Relaxed crystal structures

KPdNb3O9 (Pnc2), relaxed in r2SCAN:
{"group": "Pnc2", "cell": {"a": 8.844, "b": 10.119, "c": 7.902}, "sites": [["K", "4c", 0.5867, 0.2625, 0], ["Pd", "2a", 0, 0, -0.0169], ["Pd", "2a", 0, 0, 0.486], ["Nb", "4c", 0.9254, 0.2453, 0.2544], ["Nb", "4c", 0.2956, 0.0649, 0.2538], ["Nb", "4c", 0.3063, 0.0627, 0.7683], ["O", "4c", 0.0871, 0.1221, 0.1631], ["O", "4c", 0.0882, 0.1195, 0.8007], ["O", "4c", 0.7719, 0.1167, 0.203], ["O", "4c", 0.7708, 0.1232, 0.7636], ["O", "4c", 0.3585, 0.2492, 0.2387], ["O", "2b", 0.5, 0, 0.2978], ["O", "2b", 0.5, 0, 0.6797], ["O", "4c", 0.932, 0.1919, 0.4882], ["O", "4c", 0.2269, 0.0585, 0.4828], ["O", "4c", 0.354, 0.0598, -0.0099]]}

Sn4Nb8W5O39 (P4), relaxed in r2SCAN:
{"group": "P4", "cell": {"a": 14.13, "c": 3.906}, "sites": [["Sn", "4d", 0.3128, 0.0052, 0.56], ["Nb", "4d", 0.1597, 0.8858, 0.0602], ["Nb", "4d", 0.4512, 0.8716, 0.0509], ["W", "4d", 0.2929, 0.6589, 0.1349], ["W", "1b", 0.5, 0.5, 0.1339], ["O", "4d", 0.1409, 0.0332, 1.0639], ["O", "4d", 0.3096, 0.9281, 1.0632], ["O", "4d", 0.2014, 0.7579, 0.0721], ["O", "4d", 0.3874, 0.7457, 0.0753], ["O", "4d", 0.5681, 0.8114, 0.0638], ["O", "4d", 0.3793, 0.5573, 0.0764], ["O", "2c", 0.5, 0, 0.0695], ["O", "4d", 0.1838, 0.9071, 0.5637], ["O", "4d", 0.4275, 0.8883, 0.5636], ["O", "4d", 0.2881, 0.6564, 0.5823], ["O", "1b", 0.5, 0.5, 0.582]]}

KPdNb7O19 (Pc), relaxed in r2SCAN:
{"group": "Pc", "cell": {"a": 9.039, "b": 10.137, "c": 7.797, "beta": 89.88}, "sites": [["K", "2a", 0.399, 0.4995, 0.0073], ["Pd", "2a", 0.9863, 0.2495, 0.0005], ["Nb", "2a", 0.5739, 0.0007, 0.2602], ["Nb", "2a", 0.9309, 0.0056, 0.2787], ["Nb", "2a", 0.062, 0.4948, 0.2706], ["Nb", "2a", 0.2823, 0.1899, 0.2722], ["Nb", "2a", 0.2874, 0.1962, 0.7743], ["Nb", "2a", 0.693, 0.3194, 0.2675], ["Nb", "2a", 0.6897, 0.3166, 0.773], ["O", "2a", 0.3459, -0.0002, 0.2462], ["O", "2a", 0.6172, 0.5008, 0.2475], ["O", "2a", 0.5007, 0.2127, 0.2787], ["O", "2a", 0.5044, 0.2064, 0.721], ["O", "2a", 0.7523, 0.124, 0.2331], ["O", "2a", 0.7566, 0.1198, 0.7621], ["O", "2a", 0.2226, 0.3706, 0.2359], ["O", "2a", 0.2248, 0.3767, 0.7593], ["O", "2a", 0.0734, 0.1377, 0.1938], ["O", "2a", 0.0758, 0.1381, 0.8086], ["O", "2a", 0.9001, 0.3611, 0.1971], ["O", "2a", 0.9001, 0.36, 0.8048], ["O", "2a", 0.5683, 0.9948, 0.492], ["O", "2a", 0.9328, 0.0427, 0.502], ["O", "2a", 0.053, 0.4666, 0.4994], ["O", "2a", 0.2538, 0.189, 0.5013], ["O", "2a", 0.3211, 0.2023, 0.0009], ["O", "2a", 0.7123, 0.3269, 0.4983], ["O", "2a", 0.6443, 0.3165, -0.0014]]}

Ta5Nb3O20 (C2/m), relaxed in r2SCAN:
{"group": "C2/m", "cell": {"a": 28.701, "b": 3.805, "c": 17.673, "beta": 125.06}, "sites": [["Ta", "4i", 0.0194, 0, 0.3689], ["Ta", "4i", 0.0614, 0, 0.1006], ["Ta", "4i", 0.075, 0, 0.9025], ["Ta", "4i", 0.1122, 0, 0.6316], ["Nb", "4i", 0.1548, 0, 0.3713], ["Nb", "4i", 0.2079, 0, 0.9017], ["Nb", "4i", 0.2479, 0, 0.6329], ["Ta", "4i", 0.3423, 0, 0.9005], ["O", "4i", 0.0156, 0, 0.9412], ["O", "4i", 0.0241, 0, 0.7815], ["O", "4i", 0.052, 0, 0.6471], ["O", "4i", 0.0656, 0, 0.4998], ["O", "4i", 0.0918, 0, 0.3686], ["O", "4i", 0.1017, 0, 0.2234], ["O", "4i", 0.1295, 0, 0.0739], ["O", "4i", 0.1444, 0, 0.9139], ["O", "4i", 0.1684, 0, 0.7799], ["O", "4i", 0.1879, 0, 0.6383], ["O", "4i", 0.2082, 0, 0.5015], ["O", "4i", 0.2298, 0, 0.3577], ["O", "4i", 0.274, 0, 0.062], ["O", "4i", 0.2852, 0, 0.9147], ["O", "4i", 0.3048, 0, 0.777], ["O", "4i", 0.3311, 0, 0.6404], ["O", "4i", 0.3764, 0, 0.3558], ["O", "4i", 0.4117, 0, 0.0548], ["O", "4i", 0.4257, 0, 0.9121], ["O", "4i", 0.4806, 0, 0.6472]]}

Nb4WSb4O19 (Cc), relaxed in r2SCAN:
{"group": "Ia", "cell": {"a": 5.561, "b": 4.956, "c": 54.773, "beta": 90.26}, "sites": [["Sb", "4a", 0.22, 0.6971, 0.001], ["Sb", "4a", 0.3066, 0.799, 0.1097], ["Sb", "4a", 0.2324, 0.701, 0.2183], ["Sb", "4a", 0.3136, 0.7997, 0.327], ["Nb", "4a", 0.3698, 0.2362, 0.0548], ["Nb", "4a", 0.6636, 0.7363, 0.1634], ["Nb", "4a", 0.38, 0.2362, 0.272], ["Nb", "4a", 0.6696, 0.7376, 0.3806], ["W", "4a", 0.6589, 0.753, 0.4462], ["O", "4a", 0.4105, 0.4203, 0.0195], ["O", "4a", 0.186, 0.9544, 0.0408], ["O", "4a", 0.1276, 0.4699, 0.0631], ["O", "4a", 0.4389, 0.0828, 0.0865], ["O", "4a", 0.6203, 0.9151, 0.1278], ["O", "4a", 0.8465, 0.4538, 0.1496], ["O", "4a", 0.9077, -0.0306, 0.1715], ["O", "4a", 0.5985, 0.584, 0.1952], ["O", "4a", 0.4207, 0.4159, 0.2364], ["O", "4a", 0.1952, 0.9548, 0.2582], ["O", "4a", 0.1378, 0.4707, 0.2802], ["O", "4a", 0.4482, 0.0811, 0.3038], ["O", "4a", 0.6321, 0.9069, 0.3446], ["O", "4a", 0.8446, 0.4443, 0.3677], ["O", "4a", 0.9204, -0.0409, 0.3869], ["O", "4a", 0.6229, 0.6237, 0.4147], ["O", "4a", 0.8415, 0.0333, 0.4385], ["O", "4a", 0.8938, 0.5281, 0.4562], ["O", "4a", 0.5903, 0.8941, 0.4788]]}
